Relaxed structures from a DFT study of an adlayer of acac on Al/Sc-terminated Al3Sc(111)

They can include metastable forms and reference structures, such as a clean host or a free molecule. Learned potentials proposed many of the starting structures, and made any amorphous part.

A slab (Al84C20H28O8Sc28), relaxed in rev-vdW-DF2 with the first 56 atoms held:
168
Lattice="15.3199 0 0 -7.66 13.2674 0 0 0 27.5" pbc="T T F"
Sc 0 0 6
Al 7.66 0 6
Al 2.736 0.948 6
Al 10.396 0.948 6
Sc 5.471 1.895 6
Al 13.131 1.895 6
Al 0.547 2.843 6
Al 8.207 2.843 6
Al 3.283 3.791 6
Sc 10.943 3.791 6
Al -1.641 4.738 6
Al 6.019 4.738 6
Sc 1.094 5.686 6
Al 8.754 5.686 6
Al -3.83 6.634 6
Al 3.83 6.634 6
Al -1.094 7.581 6
Sc 6.566 7.581 6
Al 1.641 8.529 6
Al 9.301 8.529 6
Sc -3.283 9.477 6
Al 4.377 9.477 6
Al -0.547 10.424 6
Al 7.113 10.424 6
Al -5.471 11.372 6
Sc 2.189 11.372 6
Al -2.736 12.32 6
Al 4.924 12.32 6
Al 6.019 0.316 8.364
Al 13.678 0.316 8.364
Al 1.094 1.264 8.364
Sc 8.754 1.264 8.364
Al 3.83 2.211 8.364
Al 11.49 2.211 8.364
Sc -1.094 3.159 8.364
Al 6.566 3.159 8.364
Al 1.641 4.107 8.364
Al 9.301 4.107 8.364
Sc 4.377 5.054 8.364
Al 12.037 5.054 8.364
Al -0.547 6.002 8.364
Al 7.113 6.002 8.364
Al 2.189 6.95 8.364
Sc 9.848 6.95 8.364
Al -2.736 7.897 8.364
Al 4.924 7.897 8.364
Sc 0 8.845 8.364
Al 7.66 8.845 8.364
Al -4.924 9.793 8.364
Al 2.736 9.793 8.364
Al -2.189 10.74 8.364
Sc 5.471 10.74 8.364
Al 0.547 11.688 8.364
Al 8.207 11.688 8.364
Sc -4.377 12.636 8.364
Al 3.283 12.636 8.364
Al 4.407 0.65 10.732
Sc 12.044 0.624 10.684
Al -0.535 1.528 10.725
Al 0.007 4.414 10.746
Sc 7.664 4.437 10.705
Al 2.731 5.373 10.722
Al -4.389 8.201 10.731
Sc 3.33 8.227 10.699
Al -1.634 9.163 10.741
Sc 8.767 10.103 10.651
Al -3.811 11.064 10.743
Al 3.831 11.09 10.733
Al 7.132 1.605 10.766
Sc 2.225 2.487 10.814
Al 9.839 2.517 10.783
Al 4.913 3.517 10.774
Al 12.623 3.456 10.802
Al 10.398 5.369 10.75
Al 5.489 6.33 10.784
Al 0.545 7.293 10.778
Al 8.225 7.281 10.827
Al 1.113 10.101 10.786
Sc -1.039 12.002 10.784
Al 6.554 11.968 10.771
Al -5.976 12.928 10.791
Al 1.643 13.002 10.8
Sc -2.165 6.297 10.851
Al 6.031 9.175 10.854
Al 0.476 2.812 12.937
Al 3.74 6.542 13.022
Al 1.708 8.498 13.04
Al -2.73 12.312 12.999
Al 10.414 0.99 13.125
Al 13.154 1.786 13.104
Sc 5.41 1.915 13.142
Al 5.987 4.737 13.052
Sc 0.986 5.688 13.148
Al 8.824 5.674 13.117
Al 11.368 6.754 13.065
Sc -3.304 9.488 13.076
Al 7.147 10.459 13.122
Al -5.483 11.274 13.067
Sc 2.145 11.403 13.148
Sc 10.965 3.81 13.158
Al 3.283 3.954 13.248
Al 9.299 8.545 13.22
Al 4.321 9.6 13.191
Al 4.927 12.303 13.236
Sc -7.626 13.226 13.155
Al 8.189 2.891 13.267
Al -1.064 7.692 13.287
Al -0.521 10.294 13.283
Al 7.693 0.214 13.355
Al 2.807 0.664 13.448
Al -1.621 4.477 13.386
Sc 6.517 7.608 13.43
O -2.185 10.92 14.334
O 3.891 1.638 14.596
O -0.422 5.193 14.624
O 0.581 11.024 14.572
O 1.357 0.666 14.702
O 12.3 4.489 14.702
O 5.016 8.632 14.702
C 3.373 2.928 15.081
C -0.819 6.534 15.081
C 0.231 12.341 15.155
O 6.988 6.858 15.302
C 1.14 1.747 15.54
C -3.119 5.53 15.598
H 1.234 7.053 15.623
C -2.126 11.528 15.602
H 2.34 12.764 15.583
H 14.335 1.429 15.727
C 2.022 2.774 15.663
H 5.353 3.591 15.695
C -2.155 6.482 15.721
H 10.065 5.434 15.831
H 2.728 9.34 15.945
H -4.249 11.642 15.91
C -1.032 12.242 15.928
C 4.745 8.598 15.999
C 4.34 3.483 16.119
C 0.225 7.031 16.075
C 1.361 12.742 16.095
H 1.707 3.591 16.319
H 3.956 10.564 16.286
C -0.102 1.627 16.363
H -2.364 7.289 16.43
H -0.005 8.061 16.393
C -3.338 11.309 16.439
H 8.849 0.49 16.486
H 4.014 4.482 16.451
C 10.978 5.471 16.455
C 6.502 6.904 16.489
C 3.673 9.516 16.489
H -3.472 10.235 16.657
H -0.287 2.544 16.938
C 5.43 7.747 16.855
H 1.428 12.04 16.947
H -1.064 12.771 16.886
H 4.396 2.815 16.998
H 0.258 6.377 16.966
H -0.007 0.776 17.06
H 10.993 4.551 17.064
H 7.157 4.974 17.127
H 10.918 6.34 17.122
H -3.258 11.854 17.388
C 7.152 6.009 17.505
H 8.205 6.305 17.635
H 3.502 9.393 17.565
H 5.124 7.748 17.901
H 6.647 6.04 18.478

A slab (Al84C20H28O8Sc28), relaxed in rev-vdW-DF2 with the first 56 atoms held:
168
Lattice="15.3199 0 0 -7.66 13.2674 0 0 0 27.5" pbc="T T F"
Sc 0 0 6
Al 7.66 0 6
Al 2.736 0.948 6
Al 10.396 0.948 6
Sc 5.471 1.895 6
Al 13.131 1.895 6
Al 0.547 2.843 6
Al 8.207 2.843 6
Al 3.283 3.791 6
Sc 10.943 3.791 6
Al -1.641 4.738 6
Al 6.019 4.738 6
Sc 1.094 5.686 6
Al 8.754 5.686 6
Al -3.83 6.634 6
Al 3.83 6.634 6
Al -1.094 7.581 6
Sc 6.566 7.581 6
Al 1.641 8.529 6
Al 9.301 8.529 6
Sc -3.283 9.477 6
Al 4.377 9.477 6
Al -0.547 10.424 6
Al 7.113 10.424 6
Al -5.471 11.372 6
Sc 2.189 11.372 6
Al -2.736 12.32 6
Al 4.924 12.32 6
Al 6.019 0.316 8.364
Al 13.678 0.316 8.364
Al 1.094 1.264 8.364
Sc 8.754 1.264 8.364
Al 3.83 2.211 8.364
Al 11.49 2.211 8.364
Sc -1.094 3.159 8.364
Al 6.566 3.159 8.364
Al 1.641 4.107 8.364
Al 9.301 4.107 8.364
Sc 4.377 5.054 8.364
Al 12.037 5.054 8.364
Al -0.547 6.002 8.364
Al 7.113 6.002 8.364
Al 2.189 6.95 8.364
Sc 9.848 6.95 8.364
Al -2.736 7.897 8.364
Al 4.924 7.897 8.364
Sc 0 8.845 8.364
Al 7.66 8.845 8.364
Al -4.924 9.793 8.364
Al 2.736 9.793 8.364
Al -2.189 10.74 8.364
Sc 5.471 10.74 8.364
Al 0.547 11.688 8.364
Al 8.207 11.688 8.364
Sc -4.377 12.636 8.364
Al 3.283 12.636 8.364
Al 4.403 0.647 10.744
Sc 12.039 0.614 10.675
Al 0.014 4.412 10.728
Sc 7.669 4.444 10.694
Al 2.739 5.368 10.72
Al 10.398 5.368 10.746
Al -4.389 8.214 10.738
Sc 3.322 8.218 10.719
Sc 8.775 10.122 10.679
Al -3.817 11.055 10.721
Al 3.833 11.079 10.724
Al -0.535 1.547 10.754
Al 7.127 1.61 10.765
Sc 2.231 2.514 10.763
Al 9.836 2.513 10.784
Al 12.623 3.449 10.806
Al 4.922 3.521 10.766
Sc -2.176 6.279 10.84
Al 5.493 6.337 10.776
Al 0.554 7.265 10.767
Al 8.228 7.291 10.83
Al -1.621 9.156 10.776
Al 1.11 10.091 10.787
Sc -1.04 11.99 10.815
Al 6.551 11.966 10.765
Al -5.982 12.942 10.765
Al 1.639 13.002 10.798
Al 6.032 9.173 10.86
Al -2.785 12.343 12.942
Al 0.536 2.779 12.987
Al 5.991 4.753 13.029
Al 3.746 6.507 13.044
Al 10.42 0.989 13.13
Al 13.111 1.767 13.1
Sc 5.409 1.943 13.149
Sc 10.98 3.813 13.149
Sc 1.026 5.621 13.138
Al 8.828 5.68 13.104
Al 11.357 6.752 13.069
Al -1.033 7.63 13.143
Al 1.694 8.479 13.055
Sc -3.28 9.511 13.128
Al -5.453 11.368 13.136
Sc 2.159 11.403 13.132
Sc 7.654 13.216 13.104
Al 2.755 0.814 13.24
Al 8.201 2.917 13.247
Al 9.3 8.562 13.219
Al 4.319 9.589 13.193
Al 7.168 10.458 13.157
Al 4.931 12.289 13.242
Al 7.713 0.248 13.287
Al 3.284 3.905 13.307
Sc 6.52 7.607 13.428
Al -0.501 10.256 13.354
Al -1.561 4.412 13.466
O 1.136 1.362 14.333
O 3.881 1.468 14.561
O -0.457 5.371 14.62
O 0.617 11.111 14.561
O 12.324 4.446 14.724
O 5.016 8.628 14.705
O -1.923 10.152 14.674
C -0.967 6.692 15.036
C 3.545 2.798 15.128
C 0.112 12.396 15.077
O 7.003 6.866 15.304
H 5.661 3.234 15.524
C 12.114 5.545 15.532
C -2.123 11.212 15.543
C 1.197 1.983 15.595
C -2.319 6.575 15.619
H 1.016 7.355 15.643
C -1.239 12.237 15.664
H 2.099 13.016 15.727
H 9.995 5.222 15.773
H -4.247 10.901 15.75
H -0.925 2.086 15.909
C 2.286 2.709 15.909
C 4.686 3.219 16.045
C 4.753 8.601 16.003
H 2.728 9.319 15.966
C -0.004 7.283 16.058
C 1.083 12.898 16.14
H -2.617 7.407 16.265
H -0.318 8.302 16.335
H 3.945 10.563 16.271
H -1.541 13.043 16.34
C -0.009 1.765 16.438
H 4.513 4.242 16.417
C 10.889 5.441 16.385
C -3.354 11.079 16.38
H 8.426 0.616 16.515
C 6.521 6.917 16.492
C 3.678 9.515 16.494
H -0.132 0.692 16.669
H 4.767 2.532 16.91
H 2.257 3.251 16.859
H 10.716 6.372 16.941
C 5.448 7.758 16.86
H 0.034 6.657 16.968
H -3.527 11.981 16.981
H 1.126 12.192 16.991
H 11.008 4.611 17.103
H 7.223 5.001 17.124
H -3.256 10.212 17.056
H 0.071 2.322 17.38
C 7.18 6.031 17.512
H 3.522 9.405 17.574
H 8.222 6.357 17.662
H 5.148 7.763 17.907
H 6.66 6.04 18.477

A slab (Al84C20H28O8Sc28), relaxed in rev-vdW-DF2 with the first 56 atoms held:
168
Lattice="15.3199 0 0 -7.66 13.2674 0 0 0 27.5" pbc="T T F"
Sc 0 0 6
Al 7.66 0 6
Al 2.736 0.948 6
Al 10.396 0.948 6
Sc 5.471 1.895 6
Al 13.131 1.895 6
Al 0.547 2.843 6
Al 8.207 2.843 6
Al 3.283 3.791 6
Sc 10.943 3.791 6
Al -1.641 4.738 6
Al 6.019 4.738 6
Sc 1.094 5.686 6
Al 8.754 5.686 6
Al -3.83 6.634 6
Al 3.83 6.634 6
Al -1.094 7.581 6
Sc 6.566 7.581 6
Al 1.641 8.529 6
Al 9.301 8.529 6
Sc -3.283 9.477 6
Al 4.377 9.477 6
Al -0.547 10.424 6
Al 7.113 10.424 6
Al -5.471 11.372 6
Sc 2.189 11.372 6
Al -2.736 12.32 6
Al 4.924 12.32 6
Al 6.019 0.316 8.364
Al 13.678 0.316 8.364
Al 1.094 1.264 8.364
Sc 8.754 1.264 8.364
Al 3.83 2.211 8.364
Al 11.49 2.211 8.364
Sc -1.094 3.159 8.364
Al 6.566 3.159 8.364
Al 1.641 4.107 8.364
Al 9.301 4.107 8.364
Sc 4.377 5.054 8.364
Al 12.037 5.054 8.364
Al -0.547 6.002 8.364
Al 7.113 6.002 8.364
Al 2.189 6.95 8.364
Sc 9.848 6.95 8.364
Al -2.736 7.897 8.364
Al 4.924 7.897 8.364
Sc 0 8.845 8.364
Al 7.66 8.845 8.364
Al -4.924 9.793 8.364
Al 2.736 9.793 8.364
Al -2.189 10.74 8.364
Sc 5.471 10.74 8.364
Al 0.547 11.688 8.364
Al 8.207 11.688 8.364
Sc -4.377 12.636 8.364
Al 3.283 12.636 8.364
Al 4.399 0.644 10.744
Sc 12.045 0.614 10.687
Al -0.537 1.533 10.727
Al 0.026 4.416 10.707
Sc 7.664 4.444 10.707
Al 2.75 5.369 10.72
Al 10.387 5.374 10.747
Al 0.563 7.283 10.72
Sc 3.317 8.221 10.735
Al -1.635 9.149 10.743
Sc 8.771 10.109 10.661
Al -3.809 11.025 10.728
Al 3.83 11.08 10.737
Al 7.13 1.608 10.76
Sc 2.215 2.497 10.819
Al 9.837 2.511 10.786
Al 12.626 3.438 10.796
Al 4.91 3.513 10.768
Sc -2.177 6.262 10.784
Al 5.489 6.333 10.778
Al 8.222 7.288 10.82
Al -4.393 8.182 10.761
Al 1.096 10.085 10.811
Sc -1.05 11.992 10.83
Al 6.558 11.969 10.774
Al -5.969 12.933 10.791
Al 1.641 12.996 10.807
Al 6.029 9.178 10.854
Al 0.418 2.89 12.948
Al 5.976 4.743 13.042
Al -1.059 7.642 12.984
Al -2.803 12.34 12.955
Al 13.157 1.81 13.107
Sc 5.42 1.938 13.141
Sc 10.979 3.817 13.134
Sc 1.026 5.704 13.075
Al 8.838 5.686 13.143
Al 3.74 6.522 13.054
Al 11.398 6.718 13.087
Al 1.689 8.489 13.128
Al 7.169 10.466 13.132
Al -5.43 11.286 13.081
Sc -7.628 13.245 13.149
Al 10.443 0.993 13.151
Al 9.308 8.54 13.223
Sc -3.248 9.467 13.162
Al 4.336 9.6 13.211
Sc 2.154 11.398 13.155
Al 4.935 12.305 13.249
Al 7.734 0.255 13.279
Al 8.202 2.923 13.262
Al 3.248 3.931 13.324
Al -1.623 4.702 13.283
Al 2.776 0.767 13.369
Sc 6.521 7.608 13.417
Al -0.501 10.24 13.436
O 3.927 1.574 14.595
O 0.614 11.137 14.607
O 1.358 0.707 14.655
O 12.399 4.388 14.676
O -0.407 5.403 14.667
O 5.044 8.634 14.719
O -1.952 10.235 14.707
C 3.434 2.86 15.136
C 0.121 12.438 15.091
O 7.001 6.83 15.277
C -2.148 11.319 15.543
C 1.212 1.682 15.622
H 5.449 3.506 15.664
H -4.278 11.041 15.725
C -1.239 12.323 15.662
H 2.111 13.038 15.747
H 14.405 1.46 15.842
C 2.121 2.672 15.799
C 12.485 4.501 15.999
C -0.561 5.508 15.984
C 4.802 8.605 16.02
H 2.781 9.333 16.02
C 4.457 3.386 16.134
C 1.089 12.95 16.151
H 4.01 10.573 16.297
H -1.534 13.152 16.312
H 10.385 4.572 16.372
H 1.528 5.753 16.411
H 0.599 7.256 16.356
C -3.395 11.234 16.363
H 8.446 0.684 16.495
C -0.004 1.496 16.47
H 11.097 2.955 16.486
H 4.154 4.379 16.507
C 6.555 6.897 16.478
C 3.742 9.527 16.529
H 1.878 3.406 16.572
C -1.716 5.053 16.62
C 11.279 4.021 16.724
C 0.555 6.199 16.687
C 5.503 7.755 16.866
H -3.566 12.162 16.924
H 0.056 0.534 17.008
H 4.557 2.698 16.995
H 1.11 12.267 17.021
H 7.166 4.96 17.137
H -3.318 10.392 17.072
H -0.113 2.311 17.198
C 7.23 6.005 17.482
H 8.302 6.258 17.531
H 3.607 9.422 17.613
H -1.753 5.149 17.705
H 11.372 4.138 17.811
H 0.436 6.173 17.777
H 5.226 7.769 17.92
H 6.791 6.086 18.483

A slab (Al84C20H28O8Sc28), relaxed in rev-vdW-DF2 with the first 56 atoms held:
168
Lattice="15.3199 0 0 -7.66 13.2674 0 0 0 27.5" pbc="T T F"
Sc 0 0 6
Al 7.66 0 6
Al 2.736 0.948 6
Al 10.396 0.948 6
Sc 5.471 1.895 6
Al 13.131 1.895 6
Al 0.547 2.843 6
Al 8.207 2.843 6
Al 3.283 3.791 6
Sc 10.943 3.791 6
Al -1.641 4.738 6
Al 6.019 4.738 6
Sc 1.094 5.686 6
Al 8.754 5.686 6
Al -3.83 6.634 6
Al 3.83 6.634 6
Al -1.094 7.581 6
Sc 6.566 7.581 6
Al 1.641 8.529 6
Al 9.301 8.529 6
Sc -3.283 9.477 6
Al 4.377 9.477 6
Al -0.547 10.424 6
Al 7.113 10.424 6
Al -5.471 11.372 6
Sc 2.189 11.372 6
Al -2.736 12.32 6
Al 4.924 12.32 6
Al 6.019 0.316 8.364
Al 13.678 0.316 8.364
Al 1.094 1.264 8.364
Sc 8.754 1.264 8.364
Al 3.83 2.211 8.364
Al 11.49 2.211 8.364
Sc -1.094 3.159 8.364
Al 6.566 3.159 8.364
Al 1.641 4.107 8.364
Al 9.301 4.107 8.364
Sc 4.377 5.054 8.364
Al 12.037 5.054 8.364
Al -0.547 6.002 8.364
Al 7.113 6.002 8.364
Al 2.189 6.95 8.364
Sc 9.848 6.95 8.364
Al -2.736 7.897 8.364
Al 4.924 7.897 8.364
Sc 0 8.845 8.364
Al 7.66 8.845 8.364
Al -4.924 9.793 8.364
Al 2.736 9.793 8.364
Al -2.189 10.74 8.364
Sc 5.471 10.74 8.364
Al 0.547 11.688 8.364
Al 8.207 11.688 8.364
Sc -4.377 12.636 8.364
Al 3.283 12.636 8.364
Al 4.401 0.646 10.743
Sc 12.046 0.62 10.684
Al -0.536 1.529 10.727
Al 0.01 4.409 10.734
Sc 7.667 4.443 10.697
Al 2.738 5.373 10.72
Al 10.396 5.367 10.744
Al -4.387 8.206 10.734
Sc 3.325 8.228 10.71
Sc 8.773 10.11 10.661
Al -3.812 11.046 10.718
Al 3.839 11.088 10.726
Al 7.131 1.61 10.763
Sc 2.224 2.495 10.805
Al 9.839 2.514 10.786
Al 4.916 3.519 10.77
Al 12.629 3.451 10.804
Sc -2.175 6.284 10.83
Al 5.492 6.337 10.78
Al 0.555 7.27 10.765
Al 8.229 7.288 10.828
Al -1.62 9.16 10.769
Al 1.111 10.101 10.784
Sc -1.047 11.994 10.824
Al 6.56 11.969 10.774
Al -5.967 12.933 10.789
Al 1.641 13.003 10.799
Al 6.033 9.175 10.856
Al 0.472 2.823 12.931
Al 5.995 4.754 13.041
Al 3.748 6.538 13.032
Al 1.696 8.497 13.041
Al -2.793 12.351 12.957
Al 10.432 0.99 13.14
Al 13.154 1.784 13.11
Sc 5.414 1.946 13.145
Sc 1.017 5.657 13.14
Al 8.829 5.681 13.106
Al 11.365 6.747 13.051
Al -1.032 7.629 13.144
Sc -3.265 9.498 13.127
Al 7.164 10.46 13.132
Al -5.432 11.296 13.075
Sc 2.161 11.411 13.136
Sc 10.975 3.811 13.15
Al 3.293 3.942 13.248
Al 9.304 8.548 13.218
Al 4.328 9.602 13.188
Al 4.936 12.301 13.246
Sc -7.623 13.227 13.157
Al 7.72 0.252 13.287
Al 8.196 2.92 13.262
Al 2.774 0.749 13.393
Al -1.604 4.485 13.409
Sc 6.522 7.613 13.432
Al -0.498 10.254 13.365
O 3.912 1.599 14.597
O -0.446 5.313 14.619
O 0.619 11.114 14.569
O 1.347 0.716 14.68
O 12.31 4.478 14.709
O 5.017 8.64 14.702
O -1.925 10.162 14.681
C -0.914 6.651 15.031
C 3.425 2.904 15.084
C 0.115 12.401 15.079
O 6.99 6.868 15.309
C -3.18 5.565 15.54
C -2.127 11.228 15.54
C 1.172 1.772 15.558
C -2.265 6.57 15.629
H 1.092 7.269 15.62
C 2.081 2.773 15.69
H 5.428 3.534 15.669
H -4.254 10.926 15.737
C -1.239 12.251 15.66
H 2.101 13.017 15.734
H 14.361 1.529 15.751
H 10.013 5.323 15.782
C 0.072 7.222 16.041
C 4.748 8.613 15.999
H 2.726 9.343 15.953
C 4.417 3.444 16.105
C 1.083 12.904 16.143
H -2.531 7.405 16.283
H -0.213 8.25 16.317
H 3.949 10.579 16.265
H -1.542 13.063 16.328
C -0.065 1.661 16.389
H 1.801 3.581 16.372
H 4.116 4.451 16.436
C 10.917 5.485 16.397
C -3.365 11.108 16.37
H 8.429 0.626 16.512
C 6.503 6.918 16.494
C 3.675 9.533 16.485
C 5.433 7.765 16.858
H 0.001 0.774 17.042
H -0.207 2.555 17.01
H 4.472 2.78 16.988
H 10.786 6.403 16.985
H 0.101 6.599 16.954
H -3.539 12.016 16.962
H 1.12 12.203 16.997
H 11.004 4.627 17.086
H 7.158 4.989 17.135
H -3.274 10.247 17.056
C 7.149 6.024 17.514
H 8.201 6.322 17.648
H 3.514 9.423 17.564
H 5.127 7.771 17.904
H 6.639 6.054 18.485

A slab (Al84C25H35O10Sc28), relaxed in rev-vdW-DF2 with the first 56 atoms held:
182
Lattice="15.3199 0 0 -7.66 13.2674 0 0 0 27.5" pbc="T T F"
Sc 0 0 6
Al 7.66 0 6
Al 2.736 0.948 6
Al 10.396 0.948 6
Sc 5.471 1.895 6
Al 13.131 1.895 6
Al 0.547 2.843 6
Al 8.207 2.843 6
Al 3.283 3.791 6
Sc 10.943 3.791 6
Al -1.641 4.738 6
Al 6.019 4.738 6
Sc 1.094 5.686 6
Al 8.754 5.686 6
Al -3.83 6.634 6
Al 3.83 6.634 6
Al -1.094 7.581 6
Sc 6.566 7.581 6
Al 1.641 8.529 6
Al 9.301 8.529 6
Sc -3.283 9.477 6
Al 4.377 9.477 6
Al -0.547 10.424 6
Al 7.113 10.424 6
Al -5.471 11.372 6
Sc 2.189 11.372 6
Al -2.736 12.32 6
Al 4.924 12.32 6
Al 6.019 0.316 8.364
Al 13.678 0.316 8.364
Al 1.094 1.264 8.364
Sc 8.754 1.264 8.364
Al 3.83 2.211 8.364
Al 11.49 2.211 8.364
Sc -1.094 3.159 8.364
Al 6.566 3.159 8.364
Al 1.641 4.107 8.364
Al 9.301 4.107 8.364
Sc 4.377 5.054 8.364
Al 12.037 5.054 8.364
Al -0.547 6.002 8.364
Al 7.113 6.002 8.364
Al 2.189 6.95 8.364
Sc 9.848 6.95 8.364
Al -2.736 7.897 8.364
Al 4.924 7.897 8.364
Sc 0 8.845 8.364
Al 7.66 8.845 8.364
Al -4.924 9.793 8.364
Al 2.736 9.793 8.364
Al -2.189 10.74 8.364
Sc 5.471 10.74 8.364
Al 0.547 11.688 8.364
Al 8.207 11.688 8.364
Sc -4.377 12.636 8.364
Al 3.283 12.636 8.364
Sc 8.777 10.091 10.622
Al 4.395 0.658 10.716
Al 7.103 1.61 10.725
Al 12.594 3.476 10.747
Al -0.004 4.435 10.726
Sc 7.66 4.434 10.669
Al 2.735 5.369 10.713
Sc 3.325 8.22 10.729
Al 1.118 10.115 10.74
Al -3.807 11.04 10.735
Al 3.823 11.077 10.686
Al 1.656 12.973 10.735
Sc 12.072 0.643 10.788
Al -0.513 1.573 10.793
Al 9.826 2.489 10.785
Al 4.895 3.54 10.756
Al 10.39 5.35 10.762
Al 5.497 6.328 10.769
Sc -2.183 6.372 10.806
Al 0.555 7.295 10.759
Al 8.207 7.265 10.811
Al -4.392 8.187 10.796
Al -1.626 9.175 10.815
Al 6.031 9.152 10.818
Sc -1.031 12.03 10.752
Al 6.571 11.982 10.835
Al -6.012 12.944 10.814
Sc 2.219 2.512 10.859
Al -1.711 4.679 12.949
Al -2.757 12.293 12.921
Al 5.99 4.747 13.036
Al 3.762 6.487 13.031
Al 1.703 8.563 13.017
Al 7.188 10.35 13.032
Al -5.478 11.309 13.033
Al 10.349 0.898 13.09
Sc 5.372 1.925 13.095
Al 8.072 2.893 13.1
Al 0.455 2.965 13.063
Al 8.805 5.63 13.125
Sc 1.049 5.736 13.118
Al 9.294 8.511 13.098
Sc 2.177 11.379 13.103
Sc 10.884 3.684 13.16
Sc -3.307 9.448 13.164
Al 4.353 9.568 13.21
Al -0.501 10.432 13.2
Al 4.91 12.225 13.152
Al 7.711 0.233 13.282
Al 13.246 2.008 13.258
Al -0.967 7.732 13.344
Sc -7.647 13.248 13.317
Al 2.802 0.698 13.411
Al 3.236 3.906 13.424
Al 11.371 6.516 13.415
Sc 6.532 7.572 13.435
O -2.14 11.024 14.266
O 10.706 2.035 14.5
O 0.6 11.078 14.524
O 4.041 1.415 14.613
O -0.177 6.549 14.628
O -2.245 8.286 14.574
O 6.036 12.842 14.604
O 1.431 0.773 14.745
O 4.918 8.443 14.688
C 12.097 2.019 15.049
C 0.259 12.401 15.098
C 3.677 2.734 15.165
C -3.054 7.226 15.208
H 11.955 4.204 15.329
O 7.129 6.997 15.332
H 5.772 3.26 15.539
C -2.103 11.643 15.536
H 2.379 12.759 15.498
C -0.843 6.081 15.74
H -4.71 8.584 15.677
C 1.462 1.658 15.8
H -4.234 11.802 15.76
C 5.358 13.033 15.783
C 12.176 3.278 15.9
C -1 12.334 15.87
C 12.251 0.852 15.969
C 2.434 2.587 15.954
C -2.147 6.337 15.972
H 2.47 8.323 16.003
C 4.609 8.33 15.977
H 3.173 9.938 16.023
C 1.405 12.8 16.014
C 4.806 3.207 16.073
H 0.434 4.399 16.076
C -4.055 7.848 16.174
H -0.634 1.623 16.272
H 13.187 3.42 16.307
H 5.309 10.959 16.311
C -3.343 11.514 16.347
H 8.944 0.569 16.365
C 3.307 8.917 16.416
H 4.592 4.22 16.451
C 6.644 6.998 16.518
C 0.036 5.269 16.63
H 10.611 7.058 16.578
H 11.45 3.227 16.734
H -3.494 10.477 16.683
C 0.34 1.487 16.766
H 2.332 3.262 16.807
C 5.563 11.929 16.767
H -1.032 12.888 16.813
H 11.713 0.917 16.925
H 4.924 2.52 16.932
H -2.569 5.885 16.873
C 5.425 7.631 16.855
H 1.454 12.124 16.89
H 0.905 5.866 16.957
H -3.538 8.338 17.021
H 6.627 11.865 17.052
H 0.351 0.466 17.182
H 7.639 5.243 17.214
H -3.283 12.165 17.23
H -0.504 4.915 17.519
H 3.225 8.931 17.511
H 0.42 2.201 17.596
C 7.442 6.27 17.562
H 8.423 6.759 17.682
H 4.956 12.078 17.67
H 5.094 7.571 17.892
H 6.937 6.239 18.535
